Relaxed structures from a DFT study of an adlayer of NO on W(110)

They can include metastable forms and reference structures, such as a clean host or a free molecule. Learned potentials proposed many of the starting structures, and made any amorphous part.

A slab (N16O16W64), relaxed in rev-vdW-DF2 with the first 32 atoms held:
96
Lattice="10.9878 0 0 -3.6626 10.3594 0 0 0 22.5" pbc="T T F"
W 0 0 6
W 2.747 0 6
W 5.494 0 6
W 8.241 0 6
W -0.916 2.59 6
W 1.831 2.59 6
W 4.578 2.59 6
W 7.325 2.59 6
W -1.831 5.18 6
W 0.916 5.18 6
W 3.663 5.18 6
W 6.41 5.18 6
W -2.747 7.769 6
W 0 7.769 6
W 2.747 7.769 6
W 5.494 7.769 6
W 0.916 1.295 8.243
W 3.663 1.295 8.243
W 6.41 1.295 8.243
W 9.156 1.295 8.243
W 0 3.885 8.243
W 2.747 3.885 8.243
W 5.494 3.885 8.243
W 8.241 3.885 8.243
W -0.916 6.475 8.243
W 1.831 6.475 8.243
W 4.578 6.475 8.243
W 7.325 6.475 8.243
W -1.831 9.064 8.243
W 0.916 9.064 8.243
W 3.663 9.064 8.243
W 6.41 9.064 8.243
W 8.248 0.004 10.478
W 10.981 -0.001 10.494
W -0.913 2.585 10.483
W 1.829 2.588 10.492
W 4.567 2.583 10.47
W 7.315 2.593 10.457
W -1.814 5.162 10.458
W 0.924 5.176 10.492
W 3.659 5.189 10.51
W 6.39 5.186 10.463
W 0.002 7.766 10.486
W 2.753 7.768 10.487
W 5.484 7.774 10.485
W 8.225 7.769 10.501
W -0.923 10.35 10.486
W 1.827 10.355 10.467
W 3.664 1.272 12.736
W 6.387 1.349 12.703
W 9.135 1.333 12.735
W 5.497 3.927 12.715
W 8.245 3.913 12.695
W 7.381 6.405 12.651
W 3.631 9.131 12.724
W 0.904 1.291 12.762
W -0.009 3.887 12.755
W 2.754 3.852 12.768
W -0.896 6.487 12.753
W 1.817 6.463 12.754
W 4.609 6.587 12.822
W -1.836 9.075 12.751
W 0.921 9.063 12.752
W 6.358 9.053 12.866
N 6.178 7.329 13.957
N 7.754 1.663 14.233
N 6.866 4.388 14.19
N -2.252 6.689 14.228
N 5.075 1.242 14.268
N -0.481 1.439 14.286
N 2.329 1.359 14.29
N 1.339 3.782 14.299
N 4.178 3.832 14.279
N -1.389 3.988 14.269
N 2.892 6.132 14.336
N 0.393 6.473 14.297
N 2.301 8.93 14.283
N -0.416 9.127 14.285
N -3.102 9.406 14.3
N 4.963 9.532 14.296
O 5.221 6.827 14.761
O 7.731 1.806 15.43
O 6.86 4.562 15.388
O -2.386 6.754 15.425
O 5.071 1.178 15.469
O 2.323 1.365 15.492
O -0.497 1.481 15.488
O 1.327 3.758 15.503
O 4.195 3.782 15.483
O 9.547 4.011 15.471
O 2.994 6.046 15.513
O 0.414 6.47 15.501
O 2.314 8.857 15.485
O -0.435 9.134 15.489
O -3.109 9.493 15.502
O 4.92 9.677 15.491

A slab (N16O16W64), relaxed in rev-vdW-DF2 with the first 32 atoms held:
96
Lattice="10.9878 0 0 -3.6626 10.3594 0 0 0 22.5" pbc="T T F"
W 0 0 6
W 2.747 0 6
W 5.494 0 6
W 8.241 0 6
W -0.916 2.59 6
W 1.831 2.59 6
W 4.578 2.59 6
W 7.325 2.59 6
W -1.831 5.18 6
W 0.916 5.18 6
W 3.663 5.18 6
W 6.41 5.18 6
W -2.747 7.769 6
W 0 7.769 6
W 2.747 7.769 6
W 5.494 7.769 6
W 0.916 1.295 8.243
W 3.663 1.295 8.243
W 6.41 1.295 8.243
W 9.156 1.295 8.243
W 0 3.885 8.243
W 2.747 3.885 8.243
W 5.494 3.885 8.243
W 8.241 3.885 8.243
W -0.916 6.475 8.243
W 1.831 6.475 8.243
W 4.578 6.475 8.243
W 7.325 6.475 8.243
W -1.831 9.064 8.243
W 0.916 9.064 8.243
W 3.663 9.064 8.243
W 6.41 9.064 8.243
W -0.898 2.587 10.482
W 1.849 2.587 10.482
W 4.596 2.587 10.482
W 7.342 2.587 10.482
W -1.829 5.177 10.479
W 0.918 5.177 10.479
W 3.665 5.177 10.479
W 6.412 5.177 10.479
W -0.011 7.762 10.48
W 2.736 7.762 10.48
W 5.482 7.762 10.48
W 8.229 7.762 10.48
W -3.652 10.355 10.482
W -0.905 10.355 10.482
W 1.842 10.355 10.482
W 4.589 10.355 10.482
W 0.998 1.317 12.748
W 3.745 1.317 12.748
W 6.492 1.317 12.748
W 9.239 1.317 12.748
W 0.019 3.898 12.741
W 2.765 3.898 12.74
W 5.512 3.898 12.741
W 8.259 3.898 12.741
W -0.91 6.477 12.746
W 1.837 6.477 12.746
W 4.583 6.477 12.746
W 7.33 6.477 12.746
W -1.869 9.041 12.706
W 0.878 9.041 12.706
W 3.625 9.041 12.706
W 6.372 9.041 12.706
N -0.324 1.575 14.269
N 2.423 1.575 14.269
N 5.17 1.575 14.269
N 7.917 1.575 14.269
N -1.315 4.086 14.273
N 1.432 4.086 14.273
N 4.179 4.086 14.273
N 6.926 4.087 14.273
N -2.249 6.653 14.281
N 0.498 6.653 14.28
N 3.245 6.653 14.28
N 5.992 6.654 14.28
N -2.58 9.39 14.444
N 0.167 9.39 14.444
N 2.914 9.39 14.443
N 5.66 9.391 14.443
O -0.341 1.655 15.475
O 2.406 1.655 15.475
O 5.153 1.655 15.475
O 7.9 1.655 15.475
O -1.345 4.126 15.475
O 1.402 4.126 15.475
O 4.149 4.125 15.475
O 6.896 4.126 15.475
O -2.291 6.659 15.486
O 0.457 6.66 15.486
O 3.203 6.66 15.486
O 5.95 6.661 15.486
O -2.74 9.49 15.605
O 0.007 9.49 15.605
O 2.754 9.491 15.605
O 5.5 9.491 15.605

A slab (N18O18W64), relaxed in rev-vdW-DF2 with the first 32 atoms held:
100
Lattice="10.9878 0 0 -3.6626 10.3594 0 0 0 22.5" pbc="T T F"
W 0 0 6
W 2.747 0 6
W 5.494 0 6
W 8.241 0 6
W -0.916 2.59 6
W 1.831 2.59 6
W 4.578 2.59 6
W 7.325 2.59 6
W -1.831 5.18 6
W 0.916 5.18 6
W 3.663 5.18 6
W 6.41 5.18 6
W -2.747 7.769 6
W 0 7.769 6
W 2.747 7.769 6
W 5.494 7.769 6
W 0.916 1.295 8.243
W 3.663 1.295 8.243
W 6.41 1.295 8.243
W 9.156 1.295 8.243
W 0 3.885 8.243
W 2.747 3.885 8.243
W 5.494 3.885 8.243
W 8.241 3.885 8.243
W -0.916 6.475 8.243
W 1.831 6.475 8.243
W 4.578 6.475 8.243
W 7.325 6.475 8.243
W -1.831 9.064 8.243
W 0.916 9.064 8.243
W 3.663 9.064 8.243
W 6.41 9.064 8.243
W 0.016 -0.001 10.485
W 2.747 0.003 10.485
W 1.833 2.593 10.472
W 4.578 2.587 10.485
W 7.31 2.59 10.486
W 10.06 2.596 10.47
W 0.915 5.178 10.457
W 3.671 5.189 10.488
W 6.415 5.172 10.511
W 9.137 5.168 10.491
W -0.009 7.761 10.489
W 2.747 7.771 10.457
W 5.513 7.782 10.491
W 8.235 7.777 10.512
W 1.83 10.356 10.473
W 4.59 10.354 10.47
W 0.891 1.323 12.724
W 6.434 1.267 12.724
W 9.156 1.295 12.668
W -0.01 3.898 12.725
W 2.71 3.882 12.711
W -0.873 6.485 12.716
W 1.832 6.475 12.744
W 4.536 6.464 12.715
W 0.953 9.068 12.711
W 3.673 9.051 12.725
W 3.662 1.295 12.753
W 5.47 3.875 12.802
W 8.258 3.865 12.837
W 7.325 6.474 12.792
W -1.807 9.075 12.802
W 6.393 9.084 12.836
N 7.83 1.193 14.247
N 10.483 1.399 14.246
N 5.062 1.189 14.268
N 2.263 1.404 14.267
N 6.735 3.316 14.281
N 3.952 3.489 14.259
N -1.265 3.837 14.324
N 1.381 3.961 14.256
N 7.936 5.372 14.344
N 5.38 5.477 14.267
N 0.511 6.433 14.273
N 3.155 6.524 14.273
N -1.716 7.473 14.267
N 6.715 7.578 14.343
N 2.283 8.994 14.256
N 4.929 9.115 14.324
N -0.289 9.463 14.259
N -3.072 9.635 14.28
O 7.852 1.175 15.447
O 10.461 1.416 15.446
O 5.066 1.155 15.467
O 2.259 1.439 15.467
O 6.717 3.217 15.482
O 3.945 3.393 15.459
O -1.244 3.826 15.522
O 1.386 3.978 15.459
O 7.981 5.367 15.534
O 5.428 5.471 15.468
O 0.472 6.408 15.477
O 3.194 6.551 15.476
O -1.765 7.479 15.467
O 6.67 7.583 15.533
O 2.277 8.977 15.459
O 4.908 9.126 15.522
O -0.283 9.559 15.459
O -3.055 9.733 15.481

A slab (N18O18W64), relaxed in rev-vdW-DF2 with the first 32 atoms held:
100
Lattice="10.9878 0 0 -3.6626 10.3594 0 0 0 22.5" pbc="T T F"
W 0 0 6
W 2.747 0 6
W 5.494 0 6
W 8.241 0 6
W -0.916 2.59 6
W 1.831 2.59 6
W 4.578 2.59 6
W 7.325 2.59 6
W -1.831 5.18 6
W 0.916 5.18 6
W 3.663 5.18 6
W 6.41 5.18 6
W -2.747 7.769 6
W 0 7.769 6
W 2.747 7.769 6
W 5.494 7.769 6
W 0.916 1.295 8.243
W 3.663 1.295 8.243
W 6.41 1.295 8.243
W 9.156 1.295 8.243
W 0 3.885 8.243
W 2.747 3.885 8.243
W 5.494 3.885 8.243
W 8.241 3.885 8.243
W -0.916 6.475 8.243
W 1.831 6.475 8.243
W 4.578 6.475 8.243
W 7.325 6.475 8.243
W -1.831 9.064 8.243
W 0.916 9.064 8.243
W 3.663 9.064 8.243
W 6.41 9.064 8.243
W 0 0 10.455
W 2.742 0.009 10.468
W 5.494 0 10.473
W -0.898 2.588 10.47
W 1.841 2.597 10.48
W 4.587 2.598 10.501
W 7.338 2.59 10.484
W -1.831 5.18 10.482
W 0.926 5.189 10.494
W 3.662 5.18 10.498
W 6.399 5.17 10.494
W -0.013 7.769 10.484
W 2.738 7.762 10.5
W 5.484 7.762 10.481
W 8.223 7.771 10.47
W 4.584 10.351 10.468
W 6.402 1.22 12.721
W 0.882 1.272 12.717
W 3.607 1.301 12.738
W 9.149 1.277 12.703
W 0.073 3.92 12.734
W 8.341 3.892 12.735
W 7.251 6.439 12.733
W -1.016 6.467 12.735
W -1.824 9.082 12.702
W 0.923 9.14 12.721
W 3.718 9.058 12.739
W 6.443 9.089 12.718
W 5.58 3.814 12.81
W 2.806 3.909 12.79
W 4.518 6.449 12.788
W 1.745 6.545 12.811
N 4.223 0.054 14.265
N 2.841 2.088 14.339
N 5.653 2.218 14.266
N -1.281 3.961 14.274
N 1.405 4.048 14.299
N 7.096 4.139 14.289
N 4.259 4.2 14.309
N 0.229 6.223 14.29
N 3.067 6.164 14.311
N 5.921 6.316 14.298
N 8.606 6.4 14.273
N 1.672 8.143 14.266
N 4.485 8.28 14.343
N 3.1 10.308 14.266
N 0.383 1.371 14.543
N 8.727 1.51 14.532
N -1.402 8.852 14.532
N 6.942 8.995 14.544
O 4.276 0.101 15.465
O 2.792 2.135 15.525
O 5.578 2.199 15.466
O -1.257 4.017 15.477
O 1.422 4.114 15.498
O 4.294 4.246 15.506
O 7.113 4.188 15.489
O 3.033 6.119 15.507
O 0.211 6.174 15.49
O 5.903 6.25 15.497
O 8.581 6.344 15.476
O 1.746 8.162 15.466
O 4.535 8.23 15.527
O 3.048 10.261 15.466
O 0.282 1.45 15.708
O 8.579 1.64 15.688
O -1.255 8.722 15.688
O 7.042 8.915 15.709

A slab (N18O18W64), relaxed in rev-vdW-DF2 with the first 32 atoms held:
100
Lattice="10.9878 0 0 -3.6626 10.3594 0 0 0 22.5" pbc="T T F"
W 0 0 6
W 2.747 0 6
W 5.494 0 6
W 8.241 0 6
W -0.916 2.59 6
W 1.831 2.59 6
W 4.578 2.59 6
W 7.325 2.59 6
W -1.831 5.18 6
W 0.916 5.18 6
W 3.663 5.18 6
W 6.41 5.18 6
W -2.747 7.769 6
W 0 7.769 6
W 2.747 7.769 6
W 5.494 7.769 6
W 0.916 1.295 8.243
W 3.663 1.295 8.243
W 6.41 1.295 8.243
W 9.156 1.295 8.243
W 0 3.885 8.243
W 2.747 3.885 8.243
W 5.494 3.885 8.243
W 8.241 3.885 8.243
W -0.916 6.475 8.243
W 1.831 6.475 8.243
W 4.578 6.475 8.243
W 7.325 6.475 8.243
W -1.831 9.064 8.243
W 0.916 9.064 8.243
W 3.663 9.064 8.243
W 6.41 9.064 8.243
W 5.509 -0.001 10.486
W 8.241 0.002 10.485
W -0.916 2.587 10.485
W 1.815 2.59 10.485
W 4.566 2.596 10.47
W 7.326 2.593 10.472
W -1.823 5.188 10.489
W 0.921 5.172 10.511
W 3.643 5.168 10.491
W 6.409 5.178 10.456
W -2.747 7.771 10.457
W 0.02 7.781 10.491
W 2.741 7.777 10.511
W 5.485 7.761 10.488
W -0.904 10.353 10.47
W 7.324 10.356 10.472
W 0.939 1.267 12.724
W 3.662 1.294 12.668
W 6.385 1.323 12.724
W 5.484 3.898 12.724
W 8.204 3.882 12.711
W -0.959 6.464 12.716
W 4.621 6.485 12.714
W 7.325 6.474 12.744
W -1.821 9.051 12.724
W 6.446 9.068 12.711
W 9.156 1.295 12.753
W -0.024 3.874 12.802
W 2.764 3.864 12.837
W 1.832 6.474 12.793
W 0.898 9.084 12.836
W 3.686 9.074 12.802
N 2.336 1.193 14.247
N 4.988 1.397 14.247
N 10.555 1.186 14.267
N 7.756 1.403 14.267
N 1.24 3.314 14.281
N 9.445 3.487 14.26
N 4.228 3.835 14.324
N 6.875 3.959 14.256
N 2.44 5.369 14.345
N -0.116 5.476 14.268
N 6.003 6.429 14.272
N 8.647 6.522 14.273
N 3.775 7.47 14.266
N 1.22 7.578 14.344
N 7.776 8.992 14.256
N -0.565 9.115 14.323
N 5.204 9.46 14.259
N 2.422 9.634 14.28
O 2.358 1.175 15.447
O 4.966 1.414 15.447
O 10.559 1.151 15.466
O 7.754 1.437 15.466
O 1.222 3.216 15.482
O 9.439 3.391 15.46
O 4.25 3.824 15.522
O 6.879 3.976 15.459
O 2.485 5.364 15.534
O -0.067 5.47 15.468
O 5.963 6.403 15.476
O -2.303 6.548 15.476
O 3.726 7.476 15.466
O 1.174 7.583 15.533
O 7.771 8.976 15.459
O -0.586 9.126 15.522
O 5.21 9.556 15.459
O 2.44 9.732 15.481

A slab (N18O18W64), relaxed in rev-vdW-DF2 with the first 32 atoms held:
100
Lattice="10.9878 0 0 -3.6626 10.3594 0 0 0 22.5" pbc="T T F"
W 0 0 6
W 2.747 0 6
W 5.494 0 6
W 8.241 0 6
W -0.916 2.59 6
W 1.831 2.59 6
W 4.578 2.59 6
W 7.325 2.59 6
W -1.831 5.18 6
W 0.916 5.18 6
W 3.663 5.18 6
W 6.41 5.18 6
W -2.747 7.769 6
W 0 7.769 6
W 2.747 7.769 6
W 5.494 7.769 6
W 0.916 1.295 8.243
W 3.663 1.295 8.243
W 6.41 1.295 8.243
W 9.156 1.295 8.243
W 0 3.885 8.243
W 2.747 3.885 8.243
W 5.494 3.885 8.243
W 8.241 3.885 8.243
W -0.916 6.475 8.243
W 1.831 6.475 8.243
W 4.578 6.475 8.243
W 7.325 6.475 8.243
W -1.831 9.064 8.243
W 0.916 9.064 8.243
W 3.663 9.064 8.243
W 6.41 9.064 8.243
W 5.482 7.784 10.439
W 5.494 0.007 10.503
W 8.242 0.009 10.466
W 10.985 0.002 10.466
W 1.835 2.579 10.456
W 4.583 2.596 10.486
W 7.32 2.59 10.509
W 10.06 2.581 10.475
W 0.898 5.175 10.483
W 3.673 5.171 10.477
W 6.408 5.195 10.491
W 9.148 5.173 10.475
W -2.728 7.765 10.491
W -0.005 7.775 10.492
W 2.749 7.782 10.489
W -0.91 10.354 10.5
W 0.906 1.28 12.724
W 3.662 1.306 12.728
W -0.003 3.881 12.701
W 2.697 3.856 12.728
W 1.85 6.449 12.699
W 4.583 6.541 12.741
W 7.288 6.459 12.671
W 6.437 9.013 12.653
W 9.183 1.242 12.811
W 6.423 1.31 12.761
W 5.46 3.908 12.788
W 8.248 3.887 12.758
W -0.92 6.461 12.806
W -1.863 9.057 12.759
W 0.921 9.055 12.785
W 3.701 9.114 12.758
N 7.81 0.488 14.18
N 6.486 2.929 14.237
N 3.933 3.414 14.247
N 1.249 3.495 14.23
N 5.383 5.487 14.248
N 0.649 7.028 14.214
N 4.958 1.011 14.273
N 10.568 0.977 14.292
N 2.225 1.177 14.259
N 8.978 2.807 14.288
N -0.715 5.001 14.274
N 7.807 5.261 14.256
N 2.871 5.857 14.255
N -1.875 7.477 14.254
N 4.534 8.021 14.254
N 2.265 9.025 14.296
N -0.386 9.347 14.285
N 6.963 8.745 14.464
O 7.83 0.383 15.403
O 6.576 2.926 15.442
O 3.961 3.317 15.448
O 1.252 3.436 15.436
O 2.957 5.766 15.445
O 0.649 7.085 15.425
O 10.612 0.939 15.492
O 4.972 0.952 15.47
O 2.248 1.213 15.458
O 9.054 2.813 15.481
O -0.742 4.954 15.472
O 7.808 5.279 15.456
O 5.435 5.508 15.451
O -1.944 7.444 15.458
O 4.602 8.011 15.456
O 2.312 9.014 15.491
O -0.406 9.4 15.482
O 7.052 8.678 15.628

A slab (N20O20W64), relaxed in rev-vdW-DF2 with the first 32 atoms held:
104
Lattice="10.9878 0 0 -3.6626 10.3594 0 0 0 22.5" pbc="T T F"
W 0 0 6
W 2.747 0 6
W 5.494 0 6
W 8.241 0 6
W -0.916 2.59 6
W 1.831 2.59 6
W 4.578 2.59 6
W 7.325 2.59 6
W -1.831 5.18 6
W 0.916 5.18 6
W 3.663 5.18 6
W 6.41 5.18 6
W -2.747 7.769 6
W 0 7.769 6
W 2.747 7.769 6
W 5.494 7.769 6
W 0.916 1.295 8.243
W 3.663 1.295 8.243
W 6.41 1.295 8.243
W 9.156 1.295 8.243
W 0 3.885 8.243
W 2.747 3.885 8.243
W 5.494 3.885 8.243
W 8.241 3.885 8.243
W -0.916 6.475 8.243
W 1.831 6.475 8.243
W 4.578 6.475 8.243
W 7.325 6.475 8.243
W -1.831 9.064 8.243
W 0.916 9.064 8.243
W 3.663 9.064 8.243
W 6.41 9.064 8.243
W -0.906 2.6 10.487
W 1.841 2.6 10.488
W 4.588 2.6 10.487
W 7.335 2.6 10.488
W -1.809 5.176 10.478
W 0.938 5.176 10.478
W 3.685 5.176 10.478
W 6.432 5.176 10.478
W -0.021 7.772 10.477
W 2.726 7.772 10.477
W 5.473 7.772 10.477
W 8.22 7.772 10.477
W -0.926 10.348 10.487
W 1.821 10.348 10.486
W 4.568 10.348 10.486
W 7.315 10.348 10.487
W 0.915 1.293 12.723
W 3.662 1.293 12.723
W 6.409 1.293 12.723
W 9.156 1.293 12.723
W -0.914 6.475 12.694
W 1.833 6.475 12.694
W 4.58 6.474 12.694
W 7.327 6.475 12.694
W 0.077 3.894 12.794
W 2.824 3.894 12.794
W 5.571 3.894 12.794
W 8.318 3.894 12.794
W -1.908 9.053 12.793
W 0.84 9.054 12.793
W 3.586 9.053 12.793
W 6.333 9.053 12.793
N -2.288 6.473 14.239
N 0.459 6.472 14.239
N 3.206 6.472 14.239
N 5.953 6.472 14.239
N 1.583 0.221 14.272
N 4.33 0.221 14.273
N 7.077 0.221 14.272
N 9.824 0.221 14.273
N 0.246 2.364 14.272
N 2.994 2.364 14.273
N 5.74 2.364 14.272
N 8.488 2.364 14.273
N -1.18 4.375 14.278
N 1.567 4.375 14.278
N 4.314 4.375 14.278
N 7.061 4.375 14.278
N -0.651 8.567 14.277
N 2.097 8.567 14.277
N 4.843 8.567 14.277
N 7.591 8.567 14.277
O -2.288 6.473 15.434
O 0.459 6.473 15.434
O 3.206 6.473 15.434
O 5.953 6.473 15.434
O 1.662 0.233 15.469
O 4.409 0.233 15.469
O 7.156 0.233 15.469
O 9.903 0.233 15.469
O 0.167 2.351 15.468
O 2.914 2.351 15.469
O 5.661 2.351 15.468
O 8.408 2.351 15.469
O -1.166 4.449 15.475
O 1.581 4.448 15.475
O 4.328 4.448 15.475
O 7.075 4.448 15.475
O -0.664 8.493 15.474
O 2.083 8.493 15.474
O 4.83 8.493 15.474
O 7.577 8.493 15.474

A slab (N20O20W64), relaxed in rev-vdW-DF2 with the first 32 atoms held:
104
Lattice="10.9878 0 0 -3.6626 10.3594 0 0 0 22.5" pbc="T T F"
W 0 0 6
W 2.747 0 6
W 5.494 0 6
W 8.241 0 6
W -0.916 2.59 6
W 1.831 2.59 6
W 4.578 2.59 6
W 7.325 2.59 6
W -1.831 5.18 6
W 0.916 5.18 6
W 3.663 5.18 6
W 6.41 5.18 6
W -2.747 7.769 6
W 0 7.769 6
W 2.747 7.769 6
W 5.494 7.769 6
W 0.916 1.295 8.243
W 3.663 1.295 8.243
W 6.41 1.295 8.243
W 9.156 1.295 8.243
W 0 3.885 8.243
W 2.747 3.885 8.243
W 5.494 3.885 8.243
W 8.241 3.885 8.243
W -0.916 6.475 8.243
W 1.831 6.475 8.243
W 4.578 6.475 8.243
W 7.325 6.475 8.243
W -1.831 9.064 8.243
W 0.916 9.064 8.243
W 3.663 9.064 8.243
W 6.41 9.064 8.243
W 1.795 2.567 10.445
W 7.321 10.332 10.419
W -0.905 10.352 10.441
W 4.577 10.355 10.43
W 5.486 0.014 10.468
W 4.552 2.598 10.513
W 7.303 2.551 10.473
W 10.034 2.583 10.457
W 6.419 5.164 10.477
W -2.695 7.746 10.499
W 0.037 7.773 10.479
W 2.779 7.774 10.477
W 5.512 7.756 10.469
W -1.807 5.174 10.611
W 0.913 5.207 10.564
W 3.652 5.183 10.556
N 6.376 5.024 12.45
W 0.843 1.247 12.642
W 9.098 1.264 12.694
W 2.556 3.858 12.652
W 6.514 9.05 12.668
W -1.713 9.112 12.714
W 1.031 9.103 12.732
W 3.768 9.116 12.681
W 3.555 1.295 12.778
W 6.344 1.306 12.763
W -0.181 3.779 12.762
W 7.965 3.795 12.945
W -0.53 6.581 12.885
W 2.232 6.61 12.865
W 5.025 6.545 12.978
W 7.683 6.576 12.998
W 5.101 3.687 13.356
N 7.571 0.272 14.111
N 10.22 0.286 14.097
N 1.999 0.366 14.104
N 5.111 8.386 14.124
N 4.726 0.286 14.161
N 0.48 2.458 14.238
N 2.385 8.521 14.191
N -0.423 8.576 14.221
N 7.832 8.55 14.179
N 8.802 2.468 14.329
N 3.495 2.47 14.395
N 2.117 4.456 14.418
N -0.599 4.602 14.444
O 6.388 6.37 14.444
N 3.583 6.497 14.432
N 0.814 6.586 14.407
N 6.121 2.332 14.531
N -1.94 6.565 14.462
N 7.697 4.484 14.729
N 5.007 4.407 15.06
O 7.667 0.224 15.326
O 10.301 0.267 15.308
O 1.993 0.359 15.33
O 5.173 8.46 15.346
O 4.761 0.248 15.382
O 0.503 2.382 15.431
O -0.413 8.63 15.43
O 2.411 8.59 15.405
O 7.801 8.625 15.391
O 8.92 2.353 15.516
O 3.294 2.402 15.582
O 2.034 4.478 15.588
O -0.603 4.608 15.621
O 3.566 6.623 15.621
O 0.838 6.673 15.596
O 6.262 2.166 15.708
O -1.915 6.676 15.651
O 7.769 4.499 15.888
O 4.929 4.527 16.211

A slab (N20O20W64), relaxed in rev-vdW-DF2 with the first 32 atoms held:
104
Lattice="10.9878 0 0 -3.6626 10.3594 0 0 0 22.5" pbc="T T F"
W 0 0 6
W 2.747 0 6
W 5.494 0 6
W 8.241 0 6
W -0.916 2.59 6
W 1.831 2.59 6
W 4.578 2.59 6
W 7.325 2.59 6
W -1.831 5.18 6
W 0.916 5.18 6
W 3.663 5.18 6
W 6.41 5.18 6
W -2.747 7.769 6
W 0 7.769 6
W 2.747 7.769 6
W 5.494 7.769 6
W 0.916 1.295 8.243
W 3.663 1.295 8.243
W 6.41 1.295 8.243
W 9.156 1.295 8.243
W 0 3.885 8.243
W 2.747 3.885 8.243
W 5.494 3.885 8.243
W 8.241 3.885 8.243
W -0.916 6.475 8.243
W 1.831 6.475 8.243
W 4.578 6.475 8.243
W 7.325 6.475 8.243
W -1.831 9.064 8.243
W 0.916 9.064 8.243
W 3.663 9.064 8.243
W 6.41 9.064 8.243
W -0.906 2.601 10.487
W 1.842 2.601 10.487
W 4.588 2.6 10.487
W 7.335 2.601 10.487
W -1.81 5.177 10.477
W 0.937 5.177 10.478
W 3.684 5.176 10.477
W 6.431 5.177 10.477
W -0.022 7.773 10.478
W 2.725 7.772 10.478
W 5.472 7.773 10.478
W 8.219 7.772 10.478
W -0.926 10.349 10.486
W 1.821 10.349 10.488
W 4.568 10.348 10.488
W 7.315 10.348 10.488
W 0.916 1.297 12.722
W 3.663 1.294 12.724
W 6.41 1.297 12.723
W 9.157 1.295 12.724
W -0.917 6.475 12.695
W 1.831 6.474 12.694
W 4.577 6.475 12.694
W 7.324 6.474 12.694
W 0.076 3.896 12.792
W 2.824 3.895 12.793
W 5.571 3.896 12.793
W 8.318 3.895 12.794
W -1.909 9.056 12.794
W 0.837 9.053 12.794
W 3.584 9.054 12.795
W 6.331 9.053 12.795
N 0.457 6.478 14.239
N 3.203 6.478 14.239
N 5.95 6.476 14.239
N 8.696 6.474 14.239
N 1.585 0.226 14.272
N 4.328 0.225 14.274
N 7.078 0.226 14.273
N 9.823 0.225 14.274
N 0.248 2.367 14.273
N 2.994 2.367 14.272
N 5.741 2.366 14.274
N 8.489 2.368 14.273
N -1.179 4.382 14.277
N 1.568 4.382 14.276
N 4.314 4.38 14.277
N 7.061 4.38 14.277
N -0.652 8.572 14.278
N 2.096 8.574 14.279
N 4.843 8.573 14.279
N 7.59 8.574 14.278
O 0.456 6.477 15.434
O 3.203 6.477 15.434
O 5.95 6.476 15.434
O 8.696 6.473 15.434
O 1.665 0.239 15.468
O 4.408 0.235 15.47
O 7.158 0.238 15.469
O 9.903 0.236 15.47
O 0.169 2.356 15.469
O 2.915 2.355 15.468
O 5.662 2.355 15.469
O 8.41 2.356 15.469
O -1.165 4.455 15.474
O 1.581 4.455 15.473
O 4.328 4.453 15.474
O 7.075 4.455 15.475
O -0.665 8.498 15.475
O 2.082 8.501 15.476
O 4.829 8.498 15.476
O 7.578 8.501 15.475

A slab (N21O21W64), relaxed in rev-vdW-DF2 with the first 32 atoms held:
106
Lattice="10.9878 0 0 -3.6626 10.3594 0 0 0 22.5" pbc="T T F"
W 0 0 6
W 2.747 0 6
W 5.494 0 6
W 8.241 0 6
W -0.916 2.59 6
W 1.831 2.59 6
W 4.578 2.59 6
W 7.325 2.59 6
W -1.831 5.18 6
W 0.916 5.18 6
W 3.663 5.18 6
W 6.41 5.18 6
W -2.747 7.769 6
W 0 7.769 6
W 2.747 7.769 6
W 5.494 7.769 6
W 0.916 1.295 8.243
W 3.663 1.295 8.243
W 6.41 1.295 8.243
W 9.156 1.295 8.243
W 0 3.885 8.243
W 2.747 3.885 8.243
W 5.494 3.885 8.243
W 8.241 3.885 8.243
W -0.916 6.475 8.243
W 1.831 6.475 8.243
W 4.578 6.475 8.243
W 7.325 6.475 8.243
W -1.831 9.064 8.243
W 0.916 9.064 8.243
W 3.663 9.064 8.243
W 6.41 9.064 8.243
W 6.391 5.206 10.43
W -0.004 0.011 10.473
W 8.233 0.02 10.472
W -0.904 2.58 10.454
W 1.846 2.564 10.482
W 7.305 2.595 10.456
W -1.828 5.183 10.471
W 0.915 5.151 10.458
W 3.652 5.173 10.506
W -2.738 7.78 10.478
W 0.016 7.755 10.456
W 2.749 7.763 10.545
W 5.484 7.798 10.452
W -0.886 10.356 10.487
W 4.58 2.579 10.561
W 1.836 10.358 10.594
W 8.259 3.874 12.61
W 0.926 1.3 12.749
W 9.163 1.306 12.739
W 5.52 4.08 12.727
W 1.812 6.252 12.724
W 7.308 6.433 12.704
W -0.917 6.495 12.739
W 6.426 9.035 12.724
W -1.847 9.075 12.663
W 2.764 3.709 12.768
W -0.03 3.884 12.755
W 4.568 6.639 12.751
W 0.906 8.811 12.805
W 3.689 9.245 12.785
W 3.675 1.082 12.942
W 6.441 1.497 12.869
N 7.197 4.878 14.103
N 1.061 3.025 14.221
N 9.409 3.481 14.204
N 4.768 5.104 14.248
N -0.047 5.406 14.219
N 8.676 6.453 14.219
N 6.189 7.262 14.159
N -0.901 8.086 14.186
N -3.168 9.147 14.23
N 5.202 9.548 14.246
N 2.102 0.764 14.321
N 10.474 1.138 14.26
N 7.874 1.398 14.331
N 6.117 2.999 14.31
N 2.363 5.13 14.285
N 1.382 7.504 14.304
N 3.486 2.771 14.358
N 3.789 7.369 14.362
N 0.38 9.863 14.425
N 5.21 1.139 14.452
N 2.782 9.516 14.459
O 7.18 4.918 15.316
O 1.074 3.005 15.432
O 9.399 3.437 15.408
O 4.76 5.106 15.443
O -0.012 5.402 15.426
O 8.677 6.422 15.408
O 6.201 7.297 15.377
O -0.914 8.041 15.391
O -3.154 9.131 15.427
O 5.252 9.596 15.448
O 2.02 0.685 15.515
O 10.477 1.109 15.455
O 7.916 1.431 15.525
O 3.518 2.836 15.546
O 6.211 3.08 15.49
O 2.354 5.122 15.478
O 3.769 7.363 15.538
O 1.306 7.45 15.495
O 5.214 1.192 15.639
O 2.757 9.505 15.631
O 0.266 9.812 15.596
